Relaxed surfaces of LaNbO4 (Cmc21)

Miller indices refer to the conventional cell with roughly a = 3.9 Å, b = 14.7 Å, c = 5.6 Å. A slab's termination, or an adsorbate's site, needn't be the most stable one. Unless it was free, the lattice is the bulk crystal's, which may come from another functional.

A (010) slab (4 La, 4 Nb and 16 O atoms), relaxed in r2SCAN:
24
Lattice="3.947 0 0 0 5.6829 0 0 0 28.8202" pbc="T T F"
O 0 1.653 7.977
O 0 4.566 8.43
La 1.974 0.392 8.757
Nb 0 2.981 9.375
O 1.974 2.746 9.496
O 0 0.926 10.387
O 0 3.695 11.212
O 1.974 5.462 11.948
Nb 0 5.656 12.047
O 0 1.467 13.192
La 1.974 3.074 13.193
O 0 4.475 13.688
O 1.974 1.633 15.133
La 0 0.232 15.627
O 1.974 4.309 15.628
Nb 1.974 2.815 16.773
O 0 2.621 16.872
O 1.974 0.854 17.608
O 1.974 3.767 18.433
O 0 5.587 19.324
Nb 1.974 0.139 19.445
La 0 3.233 20.063
O 1.974 1.724 20.391
O 1.974 4.495 20.843

A (100) slab (12 La, 12 Nb and 48 O atoms), relaxed in r2SCAN:
72
Lattice="5.6829 0 0 0 14.6383 0 0 0 25.5076" pbc="T T F"
O 4.113 0.174 7.394
O 1.272 14.465 7.394
O 4.595 2.784 7.765
O 2.458 6.029 7.809
O 5.3 8.609 7.809
O 1.754 11.854 7.765
O 1.458 2.522 7.885
La 0.365 4.603 7.936
La 3.206 10.035 7.936
O 4.3 12.116 7.885
Nb 0.048 1.201 7.957
Nb 2.89 13.437 7.957
Nb 2.847 6.102 9.588
Nb 0.006 8.536 9.588
La 3.137 2.571 9.733
O 4.364 4.907 9.65
O 1.522 9.732 9.65
La 0.296 12.067 9.733
O 5.494 1.005 9.774
O 1.65 4.405 9.824
O 4.491 10.233 9.824
O 2.653 13.633 9.774
O 0.879 6.874 9.904
O 3.721 7.765 9.904
O 1.544 2.377 11.709
O 4.546 2.925 11.688
O 2.727 5.908 11.75
O 5.569 8.731 11.75
O 1.704 11.713 11.688
O 4.386 12.261 11.709
La 0.278 4.861 11.78
La 3.12 9.777 11.78
O 3.753 0.46 11.904
Nb 0.045 1.25 11.915
Nb 2.887 13.389 11.915
O 0.911 14.179 11.904
Nb 2.887 6.069 13.593
O 0.911 6.86 13.603
O 3.753 7.779 13.603
Nb 0.045 8.569 13.593
La 3.12 2.458 13.727
La 0.278 12.18 13.727
O 5.569 1.412 13.758
O 1.704 4.394 13.819
O 4.386 4.942 13.798
O 1.544 9.697 13.798
O 4.546 10.244 13.819
O 2.727 13.227 13.758
O 3.721 0.446 15.604
O 0.879 14.193 15.604
O 4.491 2.914 15.684
O 2.653 6.314 15.733
O 5.494 8.324 15.733
O 1.65 11.724 15.684
La 0.296 4.748 15.775
La 3.137 9.89 15.775
Nb 0.006 1.217 15.919
O 1.522 2.412 15.857
O 4.364 12.226 15.857
Nb 2.847 13.421 15.919
La 3.206 2.716 17.572
O 4.3 4.797 17.622
Nb 2.89 6.118 17.551
Nb 0.048 8.52 17.551
O 1.458 9.841 17.622
La 0.365 11.922 17.572
O 5.3 1.29 17.699
O 1.754 4.535 17.743
O 4.595 10.103 17.743
O 2.458 13.348 17.699
O 1.272 7.146 18.114
O 4.113 7.493 18.114
